Relaxed point defects in SbAs2P9Ga12 (I222)

Each is one defect in a periodic cell, named by the atoms that it adds and removes. Nearby atoms may have rearranged, and its site needn't be the most stable one. Unless it was free, the lattice is the bulk crystal's, which may come from another functional.

One P vacancy (As4Ga24P17Sb2, charge -3), loosely relaxed in r2SCAN+rVV10:
47
Lattice="2.7642 -5.5156 8.2919 -2.7642 -5.5156 -8.2919 11.0569 0 0" pbc="T T T"
P -0.014 -5.487 -5.546
P 5.533 -5.538 -5.531
Ga -1.356 -6.909 -4.215
Ga 4.166 -6.885 -4.16
Ga 1.364 -4.118 -4.193
Ga 6.884 -4.137 -4.195
P 0.01 -8.25 -2.823
P 0.043 -2.811 -2.75
P 5.507 -2.79 -2.816
P 5.49 -8.206 -2.738
As 2.744 -5.505 -2.745
As 8.296 -5.525 -2.748
Ga 4.054 -9.561 -1.443
Ga 1.308 -6.917 -1.36
Ga 1.474 -1.471 -1.423
Ga 6.857 -6.897 -1.29
Ga 4.202 -4.107 -1.347
Ga 9.741 -4.138 -1.316
Sb 10.922 -10.961 -0.098
P 8.331 -8.275 -0.078
P 8.269 -2.734 -0.117
P 2.736 -8.223 0.008
P 5.527 -5.483 0.043
P 11.055 -5.542 0.033
P 2.761 -2.822 0.046
Ga 6.943 -4.071 1.338
Ga 7.026 -9.569 1.403
Ga 4.154 -6.885 1.374
Ga 9.694 -6.945 1.387
Ga 1.335 -4.16 1.426
Ga 4.093 -1.442 1.441
Ga 1.396 -9.521 1.478
Ga 9.6 -1.537 1.45
P 5.533 -8.265 2.736
As 8.392 -5.443 2.845
P 5.544 -2.76 2.782
P 11.084 -8.193 2.879
As 2.684 -5.597 2.872
P 11.014 -2.847 2.862
Ga 6.902 -6.903 4.135
Ga 4.164 -4.132 4.148
Ga 12.236 -6.742 4.674
Ga 9.879 -4.289 4.687
P 5.524 -5.524 5.503
Ga 9.999 -6.74 6.21
Ga 12.097 -4.291 6.229
Sb 8.404 -5.595 8.159

One P vacancy (As4Ga24P17Sb2, charge +1), loosely relaxed in r2SCAN+rVV10:
47
Lattice="2.7642 -5.5156 8.2919 -2.7642 -5.5156 -8.2919 11.0569 0 0" pbc="T T T"
P -0.008 -5.472 -5.578
P 5.523 -5.506 -5.507
Ga -1.318 -6.858 -4.222
Ga 4.175 -6.89 -4.179
Ga 6.912 -4.173 -4.171
Ga 1.392 -4.121 -4.233
P -0.045 -8.254 -2.815
P 5.542 -8.209 -2.763
As 2.749 -5.529 -2.756
P 0.036 -2.801 -2.761
P 5.501 -2.832 -2.819
As 8.301 -5.532 -2.748
Ga 9.205 -9.593 -1.87
Ga 4.048 -9.526 -1.512
Ga 1.472 -1.425 -1.46
Ga 1.3 -6.929 -1.357
Ga 9.736 -4.167 -1.361
Ga 6.83 -6.864 -1.3
Ga 4.15 -4.139 -1.312
Ga 6.802 -1.763 -1.242
Sb 5.549 -10.974 -0.008
P 2.762 -8.212 -0.021
P 8.278 -8.216 -0.044
P 0.014 -5.514 -0.004
P 2.745 -2.774 0
P 5.53 -5.473 0.069
P 8.344 -2.875 0.056
Ga 4.19 -6.914 1.347
Ga 9.715 -6.891 1.328
Ga 1.321 -4.102 1.342
Ga 1.417 -9.569 1.357
Ga 7.053 -9.514 1.479
Ga 6.916 -4.159 1.476
Ga 4.066 -1.478 1.467
Ga 9.581 -1.454 1.489
P 11.02 -8.278 2.758
P 5.561 -8.212 2.777
As 2.754 -5.482 2.759
P 5.532 -2.765 2.808
P 11.084 -2.737 2.783
As 8.472 -5.477 2.909
Ga 1.529 -7.103 4.012
Ga 6.921 -6.86 4.182
Ga 4.166 -4.105 4.201
Ga 9.993 -4.051 4.458
P 5.531 -5.502 5.501
Sb 13.609 -5.467 8.116

One P vacancy (As4Ga24P17Sb2, charge -1), loosely relaxed in r2SCAN+rVV10:
47
Lattice="2.7642 -5.5156 8.2919 -2.7642 -5.5156 -8.2919 11.0569 0 0" pbc="T T T"
P 0.047 -5.47 -5.653
P 5.476 -5.55 -5.551
Ga -1.29 -6.827 -4.259
Ga 4.133 -6.903 -4.18
Ga 6.846 -4.209 -4.209
Ga 1.359 -4.113 -4.228
P -0.011 -8.199 -2.822
As 8.292 -5.531 -2.751
P -0.003 -2.847 -2.764
P 5.544 -2.834 -2.797
P 5.517 -8.173 -2.739
As 2.755 -5.501 -2.748
Ga 9.196 -9.445 -1.871
Ga 7.391 -1.563 -1.876
Ga 4.091 -9.583 -1.486
Ga 1.435 -1.469 -1.478
Ga 1.341 -6.92 -1.351
Ga 6.804 -6.833 -1.258
Ga 9.761 -4.207 -1.3
Ga 4.19 -4.107 -1.319
P 2.778 -8.243 -0.01
P 8.279 -8.148 0.012
P 0.044 -5.553 0.047
P 8.301 -2.876 -0.014
P 2.741 -2.792 0.012
P 5.476 -5.473 0.138
Ga 1.387 -9.578 1.351
Ga 7.001 -9.545 1.415
Ga 4.092 -6.901 1.448
Ga 9.733 -6.894 1.419
Ga 1.354 -4.137 1.412
Ga 4.168 -1.467 1.355
Ga 9.551 -1.48 1.416
Ga 6.948 -4.139 1.461
P 11.03 -8.331 2.788
P 5.546 -8.231 2.773
P 5.506 -2.8 2.803
P 11.084 -2.693 2.753
As 2.554 -5.611 2.967
As 8.514 -5.428 2.972
Ga 6.96 -6.899 4.186
Ga 4.107 -4.155 4.187
Ga 12.072 -7.064 4.525
Ga 10.055 -3.938 4.529
P 5.526 -5.528 5.495
Sb 8.521 -5.591 8.062
Sb 13.58 -5.447 8.064

One P vacancy (As4Ga24P17Sb2, charge +2, atomic moments summing to 0.4 μB), loosely relaxed in r2SCAN+rVV10:
47
Lattice="2.7642 -5.5156 8.2919 -2.7642 -5.5156 -8.2919 11.0569 0 0" pbc="T T T"
P 0.013 -5.491 -5.555
P 5.512 -5.529 -5.503
Ga -1.337 -6.853 -4.204
Ga 4.136 -6.893 -4.189
Ga 6.894 -4.18 -4.185
Ga 1.378 -4.125 -4.21
P 0.009 -8.216 -2.83
P 5.498 -8.21 -2.756
As 2.755 -5.508 -2.754
As 8.295 -5.523 -2.753
P 0.024 -2.803 -2.756
P 5.506 -2.823 -2.84
Ga 4.021 -9.546 -1.496
Ga 9.6 -9.413 -1.459
Ga 1.504 -1.467 -1.482
Ga 9.742 -4.172 -1.357
Ga 1.345 -6.901 -1.34
Ga 6.841 -6.867 -1.336
Ga 4.177 -4.131 -1.326
Ga 6.846 -1.717 -1.308
Sb 5.563 -10.974 -0.025
P 2.759 -8.221 -0.007
P 8.255 -8.186 0.009
P 0.018 -5.519 -0.005
P 5.512 -5.502 0.027
P 8.341 -2.871 0.032
P 2.767 -2.792 -0.006
Ga 4.187 -6.918 1.349
Ga 9.743 -6.886 1.335
Ga 1.34 -4.121 1.328
Ga 1.467 -9.55 1.437
Ga 6.859 -4.143 1.388
Ga 7.035 -9.538 1.504
Ga 4.072 -1.482 1.456
Ga 9.551 -1.484 1.502
P 11.014 -8.28 2.77
P 5.536 -8.235 2.778
As 2.747 -5.492 2.76
As 8.345 -5.527 2.795
P 5.52 -2.782 2.785
P 11.102 -2.748 2.773
Ga 1.493 -7.083 4.048
Ga 9.647 -3.968 4.134
Ga 6.886 -6.891 4.178
Ga 4.168 -4.129 4.181
P 5.523 -5.51 5.495
Sb 13.75 -5.543 8.248

One P vacancy (As4Ga24P17Sb2, charge -2, atomic moments summing to 0.5 μB), loosely relaxed in r2SCAN+rVV10:
47
Lattice="2.7642 -5.5156 8.2919 -2.7642 -5.5156 -8.2919 11.0569 0 0" pbc="T T T"
P 0.027 -5.476 -5.63
P 5.491 -5.547 -5.536
Ga 4.156 -6.921 -4.17
Ga -1.297 -6.843 -4.24
Ga 6.859 -4.187 -4.199
Ga 1.325 -4.096 -4.212
P -0.016 -8.225 -2.81
P 5.561 -8.231 -2.767
As 2.751 -5.506 -2.751
As 8.301 -5.529 -2.75
P -0.062 -2.786 -2.797
P 5.547 -2.823 -2.781
Ga 9.18 -9.471 -1.837
Ga 7.391 -1.517 -1.824
Ga 4.094 -9.581 -1.487
Ga 1.424 -1.473 -1.497
Ga 1.332 -6.924 -1.353
Ga 6.819 -6.859 -1.286
Ga 9.753 -4.168 -1.304
Ga 4.197 -4.115 -1.333
P 2.777 -8.245 -0.015
P 8.276 -8.154 0.032
P 0.029 -5.544 0.036
P 8.29 -2.875 0.022
P 2.743 -2.787 -0.006
P 5.506 -5.484 0.097
Ga 1.382 -9.574 1.367
Ga 6.992 -9.556 1.429
Ga 4.133 -6.894 1.411
Ga 9.722 -6.894 1.425
Ga 1.37 -4.139 1.393
Ga 4.141 -1.454 1.374
Ga 9.566 -1.489 1.431
Ga 6.947 -4.164 1.462
P 11.038 -8.309 2.793
P 5.542 -8.241 2.782
P 5.512 -2.795 2.795
P 11.095 -2.716 2.762
As 2.615 -5.615 2.895
As 8.488 -5.443 2.973
Ga 6.948 -6.913 4.194
Ga 4.111 -4.154 4.163
Ga 11.985 -6.87 4.498
Ga 10.143 -4.076 4.515
P 5.521 -5.521 5.49
Sb 8.482 -5.597 8.099
Sb 13.591 -5.447 8.069

One P vacancy (As4Ga24P17Sb2, charge -4, atomic moments summing to 0.5 μB), loosely relaxed in r2SCAN+rVV10:
47
Lattice="2.7642 -5.5156 8.2919 -2.7642 -5.5156 -8.2919 11.0569 0 0" pbc="T T T"
P -0.019 -5.491 -5.527
P 5.535 -5.534 -5.515
Ga -1.357 -6.919 -4.192
Ga 4.168 -6.895 -4.152
Ga 1.352 -4.116 -4.175
Ga 6.888 -4.118 -4.187
P -0.03 -8.293 -2.795
P 5.512 -8.231 -2.761
P 0.014 -2.787 -2.769
P 5.55 -2.747 -2.794
As 2.742 -5.509 -2.734
As 8.297 -5.518 -2.74
Ga 4.064 -9.557 -1.448
Ga 1.291 -6.939 -1.364
Ga 4.223 -4.094 -1.373
Ga 1.462 -1.472 -1.434
Ga 6.863 -6.918 -1.299
Ga 9.737 -4.116 -1.303
Sb 10.933 -10.96 -0.101
P 8.33 -8.274 -0.053
P 8.262 -2.745 -0.07
P 2.743 -8.225 0.009
P 5.533 -5.487 0.006
P 11.052 -5.542 0.031
P 2.773 -2.811 0.028
Ga 6.932 -4.107 1.34
Ga 7.023 -9.56 1.423
Ga 4.178 -6.878 1.354
Ga 9.668 -6.935 1.391
Ga 1.351 -4.149 1.407
Ga 4.085 -1.427 1.449
Ga 1.398 -9.538 1.477
Ga 9.61 -1.531 1.455
P 5.53 -8.265 2.756
As 2.715 -5.594 2.829
As 8.352 -5.448 2.833
P 5.536 -2.766 2.779
P 11.027 -2.834 2.847
P 11.083 -8.191 2.86
Ga 6.907 -6.909 4.147
Ga 4.156 -4.131 4.153
Ga 12.192 -6.676 4.607
Ga 9.919 -4.355 4.61
P 5.527 -5.523 5.502
Ga 10.084 -6.663 6.269
Ga 12.012 -4.379 6.262
Sb 8.396 -5.585 8.179

One As vacancy (As3Ga24P18Sb2, charge +3), relaxed in r2SCAN+rVV10:
47
Lattice="2.7642 -5.5156 8.2919 -2.7642 -5.5156 -8.2919 11.0569 0 0" pbc="T T T"
P 5.53 -5.566 -5.504
P 0.002 -5.464 -5.513
Ga -1.129 -7.136 -4.44
Ga 6.66 -3.887 -4.433
Ga 4.125 -6.9 -4.167
Ga 1.403 -4.133 -4.172
P -0.003 -8.261 -2.774
P 5.506 -8.263 -2.817
P 0.021 -2.761 -2.826
P 5.522 -2.773 -2.765
As 2.761 -5.514 -2.748
Ga 4.025 -9.568 -1.458
Ga 9.558 -9.57 -1.505
Ga 1.508 -1.465 -1.475
Ga 7.025 -1.467 -1.495
Ga 1.355 -6.903 -1.365
Ga 4.173 -4.136 -1.356
Ga 6.595 -7.167 -1.095
Ga 9.98 -3.862 -1.113
P 2.76 -8.215 -0.011
P 8.315 -8.24 0.002
P 11.053 -5.553 -0.007
P 5.521 -5.477 0.01
P 2.763 -2.809 -0.01
P 8.264 -2.805 0
Sb 5.52 -0.026 0.009
Ga 1.36 -4.144 1.333
Ga 1.478 -9.55 1.439
Ga 4.186 -6.919 1.355
Ga 9.691 -6.876 1.362
Ga 6.878 -4.139 1.384
Ga 9.602 -1.462 1.446
Ga 6.994 -9.57 1.486
Ga 4.04 -1.506 1.483
As 2.768 -5.521 2.746
P 5.537 -8.253 2.782
P 11.093 -8.229 2.765
As 8.287 -5.516 2.768
P 5.523 -2.783 2.787
P 11.02 -2.807 2.766
Ga 6.877 -6.894 4.174
Ga 12.423 -6.871 4.182
Ga 9.694 -4.154 4.191
Ga 4.177 -4.15 4.166
P 5.53 -5.516 5.499
P 11.05 -5.517 5.495
Sb 2.769 -5.5 8.265

One As vacancy (As3Ga24P18Sb2, charge -3), relaxed in r2SCAN+rVV10:
47
Lattice="2.7642 -5.5156 8.2919 -2.7642 -5.5156 -8.2919 11.0569 0 0" pbc="T T T"
P 5.51 -5.558 -5.576
P 0.02 -5.477 -5.51
Ga 4.162 -6.905 -4.197
Ga 1.377 -4.091 -4.18
Ga 9.401 -6.318 -4
Ga 7.179 -4.754 -4.025
P 5.573 -8.155 -2.766
P -0.13 -8.097 -2.816
P 5.637 -2.949 -2.823
As 2.758 -5.51 -2.745
P -0.05 -2.866 -2.744
Ga 7.104 -6.39 -1.615
Ga 9.486 -4.68 -1.604
Ga 4.101 -9.538 -1.527
Ga 9.552 -9.49 -1.475
Ga 7.031 -1.562 -1.496
Ga 1.431 -1.49 -1.507
Ga 1.313 -6.904 -1.321
Ga 4.196 -4.111 -1.321
P 8.266 -8.103 -0.063
P 8.316 -2.961 -0.097
Sb 11.037 -11.009 -0.001
P 2.792 -8.224 -0.024
P 5.509 -5.501 0.016
P 2.737 -2.78 0.005
Sb 5.555 -0.02 -0.025
P 11.071 -5.529 0.058
Ga 6.849 -4.128 1.349
Ga 7.06 -9.507 1.421
Ga 9.775 -6.975 1.394
Ga 4.201 -6.876 1.355
Ga 1.297 -4.087 1.396
Ga 9.532 -1.574 1.407
Ga 1.509 -9.526 1.477
Ga 4.031 -1.461 1.486
P 5.564 -8.239 2.772
As 2.733 -5.523 2.775
As 8.317 -5.515 2.764
P 5.493 -2.78 2.799
P 11.042 -8.376 2.878
P 11.063 -2.666 2.852
Ga 6.969 -6.951 4.199
Ga 12.413 -6.967 4.207
Ga 4.095 -4.085 4.21
Ga 9.692 -4.071 4.189
P 5.522 -5.521 5.498
P 11.05 -5.514 5.505

One As vacancy (As3Ga24P18Sb2, charge +1), loosely relaxed in r2SCAN+rVV10:
47
Lattice="2.7642 -5.5156 8.2919 -2.7642 -5.5156 -8.2919 11.0569 0 0" pbc="T T T"
P 5.585 -5.551 -5.5
P -0.039 -5.493 -5.494
Ga 4.149 -6.883 -4.199
Ga 1.382 -4.137 -4.212
Ga 9.451 -6.619 -4.103
Ga 7.169 -4.383 -4.117
P 5.505 -8.275 -2.831
P -0.123 -8.125 -2.815
As 2.76 -5.506 -2.758
P 5.642 -2.901 -2.83
P 0.02 -2.769 -2.832
Ga 4.029 -9.584 -1.478
Ga 9.584 -9.554 -1.524
Ga 1.496 -1.461 -1.48
Ga 6.979 -1.484 -1.512
Ga 1.324 -6.904 -1.372
Ga 4.204 -4.111 -1.388
Ga 9.846 -4.014 -1.273
Ga 6.656 -7.12 -1.169
Sb 0.008 -11.008 -0.023
P 2.764 -8.212 -0.04
P 8.324 -8.238 -0.008
P 5.517 -5.483 -0.006
P 11.045 -5.546 0.016
P 2.774 -2.797 -0.023
P 8.246 -2.834 -0.048
Sb 5.52 -0.02 0.025
Ga 4.186 -6.912 1.338
Ga 1.338 -4.079 1.347
Ga 9.718 -6.932 1.39
Ga 6.872 -4.144 1.366
Ga 9.575 -1.501 1.422
Ga 7.043 -9.571 1.498
Ga 1.515 -9.53 1.451
Ga 4.008 -1.488 1.504
As 2.761 -5.494 2.733
P 5.547 -8.256 2.764
P 11.093 -8.289 2.8
As 8.298 -5.526 2.759
P 5.518 -2.775 2.775
P 11.035 -2.724 2.8
Ga 6.935 -6.956 4.171
Ga 12.421 -6.888 4.155
Ga 4.109 -4.069 4.171
Ga 9.721 -4.135 4.156
P 5.526 -5.518 5.463
P 11.05 -5.52 5.49

One As vacancy (As3Ga24P18Sb2, charge -1), loosely relaxed in r2SCAN+rVV10:
47
Lattice="2.7642 -5.5156 8.2919 -2.7642 -5.5156 -8.2919 11.0569 0 0" pbc="T T T"
Sb 2.711 -5.468 -8.135
P -0.207 -5.583 -5.3
P 5.741 -5.458 -5.296
Ga 4.211 -6.899 -4.176
Ga 1.321 -4.151 -4.184
Ga 9.274 -6.952 -3.794
Ga 7.302 -4.057 -3.812
P -0.055 -8.266 -2.762
P 5.516 -8.314 -2.813
As 2.76 -5.525 -2.756
P 0.007 -2.731 -2.837
P 5.564 -2.754 -2.745
Ga 7.227 -6.982 -1.753
Ga 9.348 -4.053 -1.764
Ga 4.036 -9.544 -1.458
Ga 1.5 -1.495 -1.492
Ga 9.612 -9.638 -1.435
Ga 4.24 -4.152 -1.36
Ga 6.946 -1.398 -1.401
Ga 1.285 -6.896 -1.347
P 5.72 -5.569 -0.217
P 10.859 -5.464 -0.2
P 8.311 -8.287 -0.013
P 2.753 -8.205 0.008
P 2.776 -2.823 -0.011
P 8.267 -2.748 -0.009
Sb 0.048 -0.049 0.047
Ga 4.327 -6.897 1.22
Ga 1.239 -4.136 1.226
Ga 9.717 -6.915 1.281
Ga 6.854 -4.129 1.274
Ga 1.509 -9.556 1.536
Ga 9.576 -1.482 1.539
Ga 7.123 -9.558 1.598
Ga 3.922 -1.482 1.589
As 2.805 -5.472 2.614
As 8.255 -5.559 2.694
P 5.532 -8.266 2.792
P 11.102 -8.194 2.777
P 5.528 -2.766 2.765
P 11.018 -2.836 2.81
Ga 1.432 -6.831 4.111
Ga 9.641 -4.21 4.147
Ga 4.14 -4.099 4.139
Ga 6.896 -6.92 4.175
P 5.526 -5.508 5.492
P 11.049 -5.526 5.5

One As vacancy (As3Ga24P18Sb2, charge +2, atomic moments summing to 0.4 μB), relaxed in r2SCAN+rVV10:
47
Lattice="2.7642 -5.5156 8.2919 -2.7642 -5.5156 -8.2919 11.0569 0 0" pbc="T T T"
P -0.003 -5.485 -5.506
P 5.535 -5.549 -5.515
Ga -1.302 -6.962 -4.284
Ga 6.837 -4.072 -4.276
Ga 4.135 -6.897 -4.184
Ga 1.39 -4.132 -4.184
P 5.509 -8.262 -2.822
P -0.03 -8.226 -2.785
As 2.761 -5.512 -2.753
P 0.015 -2.767 -2.825
P 5.55 -2.807 -2.779
Ga 4.027 -9.565 -1.464
Ga 9.575 -9.568 -1.506
Ga 1.497 -1.47 -1.472
Ga 7.009 -1.47 -1.496
Ga 1.347 -6.905 -1.362
Ga 4.179 -4.126 -1.358
Ga 6.677 -7.091 -1.182
Ga 9.884 -3.969 -1.216
Sb 0.01 -11.017 -0.016
P 2.762 -8.214 -0.013
P 8.323 -8.234 -0.011
P 11.05 -5.551 0.001
P 5.523 -5.48 -0.001
P 2.763 -2.804 -0.008
P 8.262 -2.816 -0.02
Sb 5.52 -0.013 0.009
Ga 4.195 -6.916 1.345
Ga 1.347 -4.12 1.339
Ga 9.707 -6.904 1.372
Ga 6.873 -4.135 1.37
Ga 9.592 -1.476 1.441
Ga 1.496 -9.547 1.457
Ga 7.004 -9.548 1.48
Ga 4.034 -1.499 1.487
As 2.765 -5.513 2.737
P 11.089 -8.257 2.784
P 5.539 -8.249 2.782
As 8.289 -5.522 2.758
P 5.517 -2.782 2.782
P 11.023 -2.781 2.781
Ga 6.9 -6.911 4.174
Ga 12.422 -6.882 4.17
Ga 4.156 -4.129 4.167
Ga 9.695 -4.148 4.176
P 5.528 -5.52 5.49
P 11.051 -5.516 5.492

One As vacancy (As3Ga24P18Sb2, charge -2, atomic moments summing to 0.6 μB), loosely relaxed in r2SCAN+rVV10:
47
Lattice="2.7642 -5.5156 8.2919 -2.7642 -5.5156 -8.2919 11.0569 0 0" pbc="T T T"
P -0.016 -5.489 -5.514
P 5.547 -5.55 -5.536
Ga 4.196 -6.897 -4.163
Ga 9.304 -6.464 -4.176
Ga 7.294 -4.599 -4.175
Ga 1.335 -4.109 -4.163
P -0.196 -8.068 -2.829
P 5.692 -2.974 -2.84
P 5.635 -8.133 -2.749
As 2.761 -5.502 -2.75
P -0.096 -2.897 -2.717
Ga 4.11 -9.512 -1.529
Ga 9.55 -9.505 -1.47
Ga 7.229 -6.488 -1.451
Ga 9.359 -4.563 -1.452
Ga 1.434 -1.516 -1.504
Ga 7.013 -1.541 -1.501
Ga 1.286 -6.885 -1.358
Ga 4.233 -4.129 -1.342
P 2.78 -8.198 -0.055
Sb -0.002 -11.012 -0.015
P 8.288 -8.172 0.014
P 5.545 -5.504 0.015
P 11.028 -5.528 0.024
P 8.264 -2.889 -0.031
P 2.764 -2.804 -0.007
Sb 5.533 -0.021 -0.01
Ga 4.219 -6.894 1.336
Ga 1.311 -4.119 1.346
Ga 1.531 -9.516 1.44
Ga 9.761 -6.953 1.399
Ga 6.822 -4.113 1.387
Ga 9.537 -1.538 1.411
Ga 7.039 -9.545 1.471
Ga 4.025 -1.475 1.493
P 5.538 -8.263 2.791
P 11.098 -8.309 2.822
As 2.752 -5.523 2.755
As 8.299 -5.516 2.772
P 5.499 -2.758 2.831
P 11.037 -2.736 2.783
Ga 6.962 -6.97 4.194
Ga 12.445 -6.949 4.213
Ga 4.07 -4.064 4.201
Ga 9.691 -4.093 4.192
P 5.523 -5.516 5.497
P 11.056 -5.518 5.503

One As vacancy (As3Ga24P18Sb2, charge -4, atomic moments summing to 0.6 μB), relaxed in r2SCAN+rVV10:
47
Lattice="2.7642 -5.5156 8.2919 -2.7642 -5.5156 -8.2919 11.0569 0 0" pbc="T T T"
Sb 8.272 -5.518 -8.28
P -0.021 -5.512 -5.476
P 5.548 -5.527 -5.507
Ga 4.178 -6.905 -4.195
Ga 1.358 -4.106 -4.185
Ga 9.341 -6.411 -3.909
Ga 7.237 -4.659 -3.923
P 5.581 -8.167 -2.77
P -0.095 -8.144 -2.812
P -0.054 -2.859 -2.753
P 5.604 -2.885 -2.82
As 2.762 -5.512 -2.744
Ga 7.215 -6.436 -1.695
Ga 9.392 -4.632 -1.678
Ga 4.1 -9.524 -1.529
Ga 9.565 -9.51 -1.467
Ga 1.431 -1.497 -1.513
Ga 7.02 -1.543 -1.478
Ga 1.305 -6.909 -1.324
Ga 4.214 -4.108 -1.325
P 8.312 -2.92 -0.069
P 2.79 -8.223 -0.013
P 8.269 -8.137 -0.049
P 5.556 -5.522 -0.035
P 11.027 -5.509 -0.008
P 2.741 -2.788 0.002
Ga 4.226 -6.868 1.332
Ga 6.844 -4.126 1.334
Ga 9.774 -6.96 1.363
Ga 1.276 -4.113 1.356
Ga 1.507 -9.538 1.491
Ga 7.088 -9.525 1.462
Ga 9.514 -1.557 1.455
Ga 4.021 -1.449 1.49
P 11.044 -8.338 2.849
P 5.556 -8.245 2.776
As 2.744 -5.517 2.75
As 8.301 -5.524 2.756
P 5.494 -2.778 2.795
P 11.066 -2.707 2.826
Ga 12.426 -6.957 4.186
Ga 6.935 -6.934 4.213
Ga 4.102 -4.094 4.208
Ga 9.69 -4.087 4.174
P 5.514 -5.507 5.507
P 11.052 -5.521 5.501
Sb 8.318 -5.512 8.285

One Sb vacancy (As4Ga24P18Sb, charge -3), loosely relaxed in r2SCAN+rVV10:
47
Lattice="2.7642 -5.5156 8.2919 -2.7642 -5.5156 -8.2919 11.0569 0 0" pbc="T T T"
P 5.532 -5.484 -5.514
P 0.004 -5.551 -5.442
Ga 4.188 -6.866 -4.195
Ga 6.89 -4.124 -4.182
Ga -1.32 -7.002 -4.115
Ga 1.325 -4.082 -4.126
P 5.552 -8.233 -2.809
P 5.507 -2.781 -2.785
P -0.029 -8.412 -2.669
As 2.739 -5.528 -2.736
As 8.32 -5.514 -2.739
P 0.029 -2.644 -2.706
Ga 4.051 -9.514 -1.492
Ga 7.019 -1.487 -1.509
Ga 1.325 -6.981 -1.323
Ga 6.939 -6.957 -1.333
Ga 4.121 -4.069 -1.323
Ga 9.736 -4.064 -1.346
Ga 1.151 -0.834 -1.21
Sb 5.533 -11.019 -0.001
P 2.679 -8.351 0.044
P 8.403 -8.391 -0.031
P 0.002 -5.512 -0.006
P 5.525 -5.514 -0.012
P 8.389 -2.676 0.013
P 2.643 -2.643 -0.017
Ga 9.894 -0.856 1.145
Ga 1.178 -10.202 1.189
Ga 9.748 -6.98 1.327
Ga 4.13 -6.932 1.309
Ga 1.327 -4.068 1.344
Ga 6.936 -4.087 1.292
Ga 7.011 -9.524 1.507
Ga 4.046 -1.479 1.508
P 11.089 -8.418 2.662
As 2.745 -5.509 2.734
As 8.317 -5.529 2.724
P 11.036 -2.647 2.689
P 5.499 -8.224 2.788
P 5.559 -2.783 2.771
Ga 12.386 -7.009 4.097
Ga 9.748 -4.071 4.104
Ga 6.876 -6.884 4.186
Ga 4.182 -4.116 4.174
P 11.051 -5.561 5.421
P 5.531 -5.482 5.504
Ga 12.658 -4.728 7.046

One Sb vacancy (As4Ga24P18Sb, charge +1), relaxed in r2SCAN+rVV10:
47
Lattice="2.7642 -5.5156 8.2919 -2.7642 -5.5156 -8.2919 11.0569 0 0" pbc="T T T"
P 5.578 -5.484 -5.556
P -0.052 -5.544 -5.501
Ga 4.202 -6.903 -4.226
Ga 1.349 -4.09 -4.177
Ga 6.909 -4.131 -4.181
Ga -1.376 -6.944 -4.137
P 5.533 -8.247 -2.801
As 2.77 -5.508 -2.788
P 5.534 -2.775 -2.803
P 0.006 -8.311 -2.739
As 8.297 -5.519 -2.745
P -0.002 -2.723 -2.734
Ga 4.049 -9.551 -1.503
Ga 7.019 -1.463 -1.514
Ga 9.724 -9.715 -1.364
Ga 1.343 -6.907 -1.364
Ga 6.887 -6.931 -1.356
Ga 4.167 -4.092 -1.37
Ga 9.74 -4.134 -1.354
Ga 1.333 -1.318 -1.335
P 2.732 -8.265 -0.023
P 8.351 -8.293 -0.005
P 0.005 -5.522 -0.009
P 5.532 -5.514 -0.017
P 8.326 -2.776 -0.046
P 2.705 -2.733 0.002
Ga 4.181 -6.917 1.342
Ga 9.716 -6.914 1.336
Ga 1.348 -4.133 1.325
Ga 6.874 -4.112 1.348
Ga 1.411 -9.659 1.379
Ga 9.628 -1.432 1.401
Ga 7.013 -9.544 1.472
Ga 4.048 -1.474 1.489
P 11.052 -8.308 2.718
As 2.77 -5.513 2.733
P 11.083 -2.748 2.732
P 5.529 -8.243 2.779
As 8.288 -5.521 2.766
P 5.524 -2.781 2.78
Ga 1.386 -6.938 4.132
Ga 6.865 -6.908 4.203
Ga 4.173 -4.135 4.18
Ga 9.711 -4.096 4.16
P 11.126 -5.524 5.493
P 5.468 -5.517 5.554
Sb 8.293 -5.512 8.281

One Sb vacancy (As4Ga24P18Sb, charge -1), loosely relaxed in r2SCAN+rVV10:
47
Lattice="2.7642 -5.5156 8.2919 -2.7642 -5.5156 -8.2919 11.0569 0 0" pbc="T T T"
P 5.531 -5.484 -5.578
P 0.015 -5.555 -5.41
Ga 4.199 -6.879 -4.217
Ga 6.931 -4.157 -4.247
Ga -1.368 -7.016 -4.127
Ga 1.325 -4.028 -4.062
P 5.505 -2.824 -2.855
P 5.587 -8.204 -2.835
As 2.739 -5.53 -2.752
As 8.327 -5.511 -2.756
P -0.089 -8.467 -2.602
P 0.052 -2.572 -2.58
Ga 6.958 -1.495 -1.573
Ga 4.115 -9.495 -1.531
Ga 6.913 -6.904 -1.352
Ga 4.173 -4.117 -1.354
Ga 1.303 -6.969 -1.345
Ga 9.741 -4.083 -1.35
Ga 9.553 -10.045 -1.117
Ga 1.479 -0.999 -0.986
P 8.264 -2.77 -0.062
Sb 5.532 -11.024 -0.005
P 2.774 -8.266 -0.03
P 8.302 -8.291 0.019
P 0.004 -5.511 -0.007
P 5.529 -5.518 -0.006
P 2.778 -2.744 0.054
Ga 9.577 -1.007 0.936
Ga 1.503 -10.028 1.074
Ga 9.764 -6.965 1.339
Ga 4.155 -6.901 1.335
Ga 1.33 -4.091 1.344
Ga 6.888 -4.122 1.342
Ga 6.959 -9.506 1.523
Ga 4.111 -1.487 1.565
P 11.135 -8.46 2.592
P 11.021 -2.583 2.575
As 2.741 -5.513 2.749
As 8.309 -5.542 2.747
P 5.471 -8.212 2.812
P 5.55 -2.826 2.84
Ga 9.742 -4.018 4.041
Ga 1.378 -7.021 4.112
Ga 6.862 -6.898 4.202
Ga 4.137 -4.155 4.241
P 11.048 -5.555 5.397
P 5.528 -5.487 5.567
